Relaxed structures from a DFT study of interstitial H at the 1/2⟨111⟩ edge dislocation in W (Im-3m)

They can include metastable forms and reference structures, such as a clean host or a free molecule. Learned potentials proposed many of the starting structures, and made any amorphous part.

The defect in the dipole's cell (HW609), relaxed in PBEsol with the first 426 atoms held:
610
Lattice="39.8148 0 0 0.4843 31.2347 -2.5757 0 0 7.7272" pbc="T T T"
W 19.298 15.622 -1.289
W 0.711 15.689 -1.291
W 3.355 15.82 -1.294
W 16.659 15.759 -1.286
W 6.01 15.929 -1.294
W 14.012 15.882 -1.284
W 8.679 15.984 -1.291
W 11.351 15.967 -1.287
W 0.592 20.234 -1.29
W 19.429 20.182 -1.291
W 3.272 20.339 -1.292
W 16.762 20.297 -1.286
W 5.967 20.417 -1.292
W 11.377 20.444 -1.288
W 14.076 20.389 -1.286
W 8.672 20.455 -1.29
W 3.152 24.807 -1.289
W 16.925 24.777 -1.291
W 5.909 24.88 -1.291
W 8.663 24.918 -1.29
W 11.415 24.911 -1.289
W 14.168 24.861 -1.289
W 19.92 29.047 -1.291
W 40.011 29.091 -1.287
W 3.028 29.21 -1.289
W 17.08 29.177 -1.29
W 5.849 29.31 -1.29
W 14.257 29.289 -1.29
W 8.653 29.368 -1.291
W 11.45 29.361 -1.29
W 5.374 9.097 -0.057
W 7.901 9.272 -0.063
W 0.574 0.068 -0.001
W 17.627 0.074 -0.002
W 3.426 0.197 -0.001
W 14.772 0.211 -0.003
W 6.273 0.311 -0.003
W 11.928 0.324 0
W 9.102 0.365 -0.002
W 26.237 4.12 -0.001
W 29.012 4.095 0
W 31.789 4.123 0.001
W 23.455 4.192 0
W 34.573 4.195 0
W 20.657 4.295 0.002
W 37.372 4.295 -0.003
W 0.37 4.408 -0.006
W 17.84 4.415 0.005
W 3.21 4.536 -0.01
W 14.991 4.553 0.006
W 6.105 4.687 -0.01
W 12.079 4.715 -0.001
W 9.093 4.819 0
W 23.569 8.638 -0.002
W 26.292 8.576 -0.002
W 29.019 8.553 -0.001
W 31.748 8.574 0.001
W 34.474 8.634 0.002
W 20.855 8.729 0.001
W 37.193 8.722 -0.002
W 18.154 8.838 0.008
W 39.901 8.827 -0.008
W 2.76 8.949 -0.023
W 15.489 8.968 0.026
W 10.375 9.293 0.041
W 23.664 13.137 -0.005
W 26.338 13.055 -0.004
W 34.39 13.124 0.003
W 37.052 13.234 0.002
W 21.007 13.252 -0.003
W 18.364 13.384 -0.001
W 39.701 13.363 0
W 2.523 13.502 -0.004
W 15.731 13.528 0.002
W 5.157 13.643 -0.005
W 7.801 13.742 -0.004
W 13.098 13.666 0.002
W 10.452 13.753 0
W 18.472 17.949 0.001
W 39.592 17.923 -0.003
W 2.43 18.047 -0.005
W 5.097 18.148 -0.005
W 15.82 18.071 0.002
W 7.779 18.21 -0.003
W 10.468 18.217 0
W 13.151 18.166 0.002
W 18.644 22.481 -0.005
W 2.308 22.552 -0.002
W 5.031 22.632 -0.004
W 15.933 22.578 -0.001
W 7.758 22.681 -0.003
W 10.486 22.687 -0.001
W 13.212 22.651 0
W 18.875 26.91 -0.005
W 2.158 26.983 0
W 16.072 27.02 -0.002
W 4.952 27.076 -0.002
W 7.733 27.134 -0.003
W 10.508 27.145 -0.002
W 13.285 27.104 -0.001
W 38.972 31.217 -0.001
W 12.895 9.13 0.063
W 7.845 6.914 1.249
W 22.458 2.027 1.288
W 36.509 2.071 1.286
W 19.623 2.152 1.289
W 39.346 2.193 1.285
W 2.385 2.325 1.284
W 16.77 2.29 1.288
W 13.895 2.44 1.286
W 5.261 2.468 1.286
W 8.141 2.579 1.282
W 11.014 2.568 1.288
W 28.098 6.325 1.287
W 30.85 6.332 1.288
W 22.591 6.436 1.289
W 25.346 6.362 1.287
W 33.605 6.383 1.288
W 19.829 6.534 1.292
W 36.365 6.465 1.286
W 17.058 6.646 1.3
W 39.13 6.564 1.281
W 2.091 6.674 1.271
W 4.908 6.789 1.259
W 14.248 6.765 1.31
W 11.331 6.902 1.325
W 25.418 10.831 1.284
W 28.12 10.79 1.286
W 30.826 10.796 1.288
W 33.528 10.847 1.29
W 22.728 10.913 1.284
W 36.219 10.936 1.29
W 20.054 11.022 1.287
W 38.894 11.047 1.287
W 17.401 11.149 1.293
W 1.731 11.175 1.279
W 4.355 11.326 1.27
W 14.775 11.3 1.302
W 6.958 11.479 1.267
W 9.565 11.543 1.288
W 12.173 11.461 1.306
W 20.178 15.576 1.285
W 38.766 15.598 1.287
W 1.592 15.734 1.284
W 17.539 15.714 1.289
W 14.896 15.844 1.292
W 4.239 15.86 1.281
W 12.24 15.945 1.29
W 6.899 15.955 1.283
W 9.57 15.986 1.287
W 1.483 20.271 1.284
W 17.653 20.261 1.288
W 4.169 20.369 1.283
W 6.868 20.435 1.285
W 12.278 20.431 1.289
W 14.973 20.361 1.29
W 9.574 20.457 1.287
W 1.309 24.746 1.289
W 17.845 24.745 1.283
W 4.072 24.835 1.286
W 15.086 24.836 1.286
W 6.828 24.898 1.285
W 9.58 24.921 1.286
W 12.332 24.899 1.287
W 1.141 29.131 1.288
W 18.025 29.135 1.285
W 3.97 29.246 1.286
W 6.786 29.336 1.285
W 12.383 29.343 1.285
W 15.196 29.255 1.286
W 9.586 29.374 1.285
W 3.644 8.994 2.544
W 6.228 9.16 2.504
W 8.746 9.3 2.54
W 18.579 0.028 2.575
W 1.525 0.112 2.575
W 4.377 0.238 2.574
W 15.724 0.166 2.573
W 7.218 0.338 2.571
W 12.874 0.291 2.574
W 10.042 0.362 2.574
W 27.163 4.106 2.575
W 29.937 4.099 2.576
W 32.716 4.143 2.576
W 24.384 4.164 2.575
W 35.505 4.226 2.575
W 21.591 4.258 2.577
W 38.308 4.331 2.572
W 1.313 4.449 2.568
W 18.781 4.373 2.579
W 15.946 4.505 2.583
W 4.167 4.583 2.566
W 7.089 4.737 2.574
W 13.058 4.661 2.581
W 10.076 4.81 2.566
W 24.476 8.614 2.573
W 27.2 8.563 2.574
W 29.928 8.555 2.576
W 32.656 8.59 2.577
W 21.758 8.696 2.575
W 35.381 8.661 2.577
W 19.052 8.8 2.581
W 38.098 8.755 2.572
W 0.982 8.865 2.564
W 16.375 8.921 2.593
W 13.754 9.07 2.625
W 11.222 9.255 2.642
W 27.232 13.038 2.573
W 24.554 13.105 2.571
W 32.607 13.068 2.578
W 21.891 13.211 2.572
W 35.28 13.158 2.579
W 19.244 13.339 2.574
W 37.936 13.276 2.577
W 0.766 13.408 2.574
W 16.608 13.479 2.577
W 3.401 13.55 2.571
W 13.976 13.623 2.578
W 6.037 13.683 2.571
W 11.336 13.732 2.577
W 8.685 13.758 2.573
W 19.353 17.905 2.576
W 0.66 17.966 2.572
W 16.705 18.033 2.577
W 3.317 18.084 2.57
W 14.043 18.138 2.578
W 5.99 18.174 2.571
W 8.675 18.219 2.573
W 11.364 18.205 2.576
W 16.838 22.548 2.574
W 3.215 22.581 2.572
W 14.12 22.63 2.576
W 5.939 22.653 2.572
W 8.667 22.688 2.573
W 11.395 22.68 2.575
W 3.09 27.016 2.574
W 17.005 26.986 2.572
W 5.88 27.1 2.573
W 8.658 27.144 2.573
W 11.433 27.137 2.574
W 14.212 27.08 2.574
W 20.015 31.216 2.575
W 3.022 6.712 3.841
W 5.87 6.835 3.829
W 5.223 11.382 3.842
W 7.826 11.514 3.846
W 23.399 1.989 3.863
W 34.625 1.996 3.863
W 20.57 2.109 3.864
W 37.454 2.111 3.861
W 0.48 2.236 3.86
W 17.724 2.243 3.864
W 3.342 2.372 3.86
W 14.856 2.39 3.862
W 6.223 2.512 3.862
W 11.973 2.532 3.86
W 9.099 2.584 3.859
W 26.263 6.345 3.862
W 29.015 6.322 3.863
W 31.768 6.345 3.864
W 23.51 6.408 3.863
W 34.524 6.407 3.863
W 20.75 6.499 3.866
W 37.286 6.497 3.86
W 0.238 6.599 3.854
W 17.984 6.607 3.872
W 15.193 6.724 3.884
W 8.96 6.919 3.85
W 12.319 6.864 3.899
W 26.318 10.813 3.861
W 29.022 10.786 3.862
W 31.728 10.808 3.864
W 23.624 10.882 3.859
W 34.427 10.874 3.866
W 20.943 10.983 3.861
W 37.113 10.971 3.865
W 18.283 11.105 3.866
W 39.78 11.088 3.86
W 2.609 11.222 3.852
W 15.648 11.246 3.874
W 13.041 11.413 3.883
W 10.437 11.53 3.874
W 21.058 15.53 3.86
W 39.646 15.643 3.862
W 18.419 15.668 3.863
W 2.473 15.778 3.858
W 15.778 15.802 3.867
W 5.124 15.897 3.857
W 13.127 15.916 3.867
W 7.788 15.974 3.86
W 10.46 15.981 3.864
W 18.542 20.222 3.863
W 2.377 20.306 3.859
W 15.868 20.331 3.865
W 5.068 20.395 3.859
W 7.77 20.447 3.861
W 13.178 20.412 3.865
W 10.476 20.453 3.863
W 18.767 24.71 3.857
W 2.231 24.778 3.863
W 16.005 24.808 3.861
W 4.99 24.859 3.861
W 7.746 24.911 3.861
W 10.498 24.919 3.862
W 13.25 24.882 3.862
W 18.971 29.092 3.86
W 2.086 29.171 3.863
W 16.137 29.217 3.861
W 4.91 29.28 3.861
W 13.319 29.319 3.861
W 7.72 29.356 3.861
W 10.518 29.371 3.861
W 16.676 0.12 5.149
W 5.325 0.277 5.149
W 13.822 0.253 5.149
W 8.161 0.356 5.148
W 36.438 4.259 5.149
W 39.246 4.369 5.146
W 2.259 4.491 5.142
W 5.133 4.634 5.141
W 11.078 4.768 5.137
W 25.384 8.593 5.149
W 39.001 8.79 5.146
W 1.873 8.905 5.135
W 4.513 9.043 5.108
W 7.064 9.223 5.073
W 25.445 13.078 5.147
W 22.777 13.173 5.147
W 20.125 13.295 5.148
W 1.645 13.455 5.149
W 4.278 13.598 5.146
W 6.918 13.717 5.147
W 1.544 18.008 5.147
W 4.206 18.118 5.146
W 6.884 18.195 5.147
W 17.742 22.515 5.148
W 4.122 22.608 5.147
W 6.848 22.669 5.148
W 17.939 26.949 5.147
W 6.806 27.119 5.148
W 9.583 27.148 5.149
W 15.141 27.052 5.149
W 39.438 0.025 5.15
W 2.475 0.155 5.151
W 10.984 0.347 5.151
W 25.311 4.14 5.151
W 28.088 4.098 5.151
W 30.863 4.108 5.152
W 22.524 4.224 5.152
W 33.644 4.167 5.151
W 19.72 4.334 5.154
W 16.896 4.459 5.158
W 14.028 4.606 5.156
W 8.095 4.783 5.159
W 28.11 8.556 5.15
W 30.838 8.562 5.152
W 33.565 8.611 5.153
W 22.663 8.666 5.15
W 36.287 8.69 5.151
W 19.952 8.763 5.154
W 17.263 8.878 5.163
W 14.616 9.017 5.187
W 12.057 9.2 5.225
W 9.556 9.3 5.156
W 33.499 13.094 5.154
W 36.167 13.195 5.154
W 38.819 13.319 5.152
W 17.486 13.431 5.151
W 14.854 13.577 5.154
W 12.218 13.703 5.154
W 9.568 13.762 5.15
W 20.233 17.86 5.15
W 17.589 17.992 5.153
W 14.932 18.106 5.154
W 9.572 18.221 5.15
W 12.259 18.189 5.153
W 1.403 22.52 5.151
W 15.027 22.606 5.151
W 9.577 22.69 5.15
W 12.304 22.668 5.151
W 1.223 26.947 5.152
W 4.022 27.047 5.15
W 12.358 27.123 5.15
W 20.968 31.17 5.151
W 38.021 31.173 5.15
W 35.567 2.032 6.438
W 21.515 2.067 6.44
W 18.675 2.197 6.44
W 38.399 2.151 6.436
W 1.431 2.28 6.436
W 15.814 2.339 6.439
W 4.301 2.42 6.437
W 12.933 2.49 6.436
W 7.182 2.55 6.436
W 10.057 2.582 6.439
W 27.181 6.332 6.438
W 29.933 6.325 6.439
W 24.428 6.383 6.439
W 32.686 6.362 6.44
W 35.444 6.435 6.438
W 21.671 6.467 6.441
W 38.208 6.53 6.435
W 1.163 6.636 6.426
W 18.907 6.569 6.446
W 3.961 6.749 6.413
W 6.849 6.882 6.393
W 27.219 10.799 6.437
W 29.924 10.788 6.439
W 32.629 10.825 6.441
W 21.835 10.947 6.436
W 24.52 10.855 6.435
W 35.324 10.903 6.442
W 38.005 11.008 6.439
W 0.849 11.131 6.433
W 19.167 11.063 6.44
W 16.523 11.196 6.447
W 3.483 11.273 6.424
W 6.089 11.435 6.417
W 8.694 11.537 6.429
W 21.938 15.485 6.435
W 37.886 15.553 6.44
W 16.128 6.685 6.456
W 13.293 6.811 6.466
W 10.273 6.922 6.451
W 13.906 11.357 6.457
W 11.304 11.501 6.455
W 27.29 19.737 -1.307
W 29.904 19.696 -1.28
W 32.51 19.804 -1.268
W 24.689 19.887 -1.308
W 22.073 20.048 -1.298
W 35.115 19.969 -1.276
W 37.748 20.111 -1.284
W 28.224 24.305 -1.317
W 25.291 24.436 -1.318
W 31.798 24.363 -1.251
W 34.641 24.495 -1.264
W 22.463 24.56 -1.307
W 37.436 24.606 -1.277
W 0.389 24.712 -1.285
W 19.688 24.674 -1.297
W 28.537 28.659 -1.289
W 31.414 28.693 -1.286
W 25.662 28.755 -1.286
W 34.297 28.826 -1.286
W 22.78 28.907 -1.29
W 37.165 28.963 -1.286
H 29.918 23.589 -0.448
W 26.535 22.041 -0.075
W 29.024 13.021 -0.001
W 31.712 13.047 0.002
W 26.377 17.537 -0.004
W 29.028 17.477 -0.001
W 31.68 17.523 0.003
W 34.319 17.644 0.003
W 23.741 17.667 -0.005
W 21.111 17.813 -0.002
W 36.952 17.787 0.001
W 29.032 21.903 -0.01
W 23.978 22.228 -0.038
W 34.088 22.198 0.04
W 36.726 22.337 0.014
W 21.332 22.366 -0.014
W 39.411 22.451 0.004
W 27.515 26.473 0.017
W 30.504 26.467 -0.008
W 24.562 26.642 -0.007
W 33.471 26.615 0.013
W 21.697 26.786 -0.009
W 36.34 26.752 0.008
W 39.166 26.874 0.003
W 27.612 30.896 -0.001
W 30.434 30.886 0.002
W 24.773 30.992 0
W 33.269 30.966 0.001
W 21.919 31.124 0
W 36.12 31.088 -0.001
W 31.54 22.008 0.072
W 26.262 24.379 1.248
W 25.276 1.925 1.288
W 28.078 1.872 1.288
W 30.875 1.888 1.288
W 33.684 1.963 1.288
W 25.468 15.326 1.282
W 28.135 15.26 1.285
W 30.808 15.267 1.289
W 33.473 15.345 1.293
W 22.818 15.441 1.283
W 36.124 15.464 1.291
W 28.157 19.705 1.277
W 30.771 19.72 1.305
W 25.553 19.828 1.267
W 33.373 19.862 1.306
W 22.947 19.997 1.275
W 35.989 20.02 1.297
W 20.313 20.139 1.283
W 38.631 20.153 1.289
W 29.678 24.325 1.343
W 32.744 24.407 1.323
W 23.399 24.52 1.265
W 35.579 24.532 1.307
W 20.61 24.637 1.277
W 38.36 24.643 1.296
W 26.622 28.713 1.289
W 29.498 28.657 1.292
W 32.374 28.731 1.288
W 23.737 28.857 1.287
W 35.256 28.873 1.29
W 20.87 29.002 1.285
W 38.116 29.007 1.29
W 27.373 21.989 2.506
W 24.841 22.174 2.527
W 29.921 13.023 2.576
W 27.258 17.506 2.573
W 29.912 17.481 2.576
W 24.619 17.619 2.571
W 32.561 17.557 2.579
W 35.196 17.692 2.578
W 21.988 17.765 2.573
W 37.831 17.833 2.575
W 29.848 21.936 2.605
W 32.369 22.084 2.639
W 34.954 22.249 2.604
W 22.22 22.323 2.557
W 19.544 22.444 2.569
W 37.615 22.377 2.586
W 0.499 22.486 2.577
W 28.519 26.429 2.59
W 31.513 26.506 2.58
W 25.532 26.586 2.566
W 22.647 26.741 2.566
W 34.433 26.663 2.585
W 37.285 26.795 2.583
W 19.813 26.871 2.57
W 40.104 26.911 2.578
W 28.553 30.88 2.576
W 31.377 30.904 2.579
W 25.721 30.953 2.575
W 34.219 31.005 2.575
W 22.871 31.079 2.576
W 37.071 31.131 2.574
W 26.423 19.781 3.844
W 23.82 19.945 3.848
W 27.242 24.339 3.817
W 24.342 24.48 3.839
W 21.535 24.599 3.848
W 26.212 1.901 3.864
W 29.009 1.869 3.865
W 31.809 1.907 3.864
W 26.356 15.297 3.859
W 29.026 15.254 3.863
W 31.698 15.287 3.866
W 23.7 15.4 3.858
W 34.358 15.382 3.868
W 37.005 15.508 3.866
W 29.03 19.692 3.86
W 31.638 19.763 3.883
W 34.242 19.917 3.878
W 21.194 20.094 3.857
W 36.867 20.066 3.87
W 39.518 20.194 3.863
W 30.771 24.326 3.911
W 33.695 24.455 3.888
W 36.509 24.569 3.88
W 39.282 24.678 3.868
W 27.579 28.675 3.863
W 30.453 28.662 3.87
W 24.698 28.806 3.862
W 33.336 28.778 3.864
W 36.212 28.919 3.866
W 21.824 28.955 3.861
W 39.065 29.049 3.865
W 28.128 13.026 5.15
W 28.143 17.487 5.149
W 25.497 17.576 5.147
W 22.865 17.716 5.147
W 38.711 17.879 5.15
W 28.222 21.94 5.103
W 25.704 22.115 5.088
W 23.106 22.277 5.124
W 20.441 22.405 5.141
W 26.507 26.534 5.148
W 23.6 26.694 5.142
W 20.754 26.83 5.144
W 26.667 30.92 5.15
W 30.817 13.032 5.153
W 30.797 17.496 5.152
W 33.44 17.598 5.153
W 36.074 17.739 5.153
W 30.7 21.959 5.201
W 33.225 22.144 5.204
W 35.838 22.294 5.172
W 38.512 22.415 5.157
W 29.501 26.416 5.154
W 32.499 26.564 5.159
W 35.389 26.709 5.161
W 38.227 26.835 5.156
W 29.493 30.876 5.153
W 32.322 30.932 5.154
W 23.823 31.034 5.152
W 35.169 31.046 5.15
W 27.145 1.882 6.44
W 29.942 1.875 6.44
W 32.746 1.933 6.44
W 24.338 1.955 6.439
W 27.245 15.275 6.436
W 29.917 15.256 6.44
W 32.587 15.313 6.444
W 24.583 15.361 6.433
W 35.241 15.422 6.444
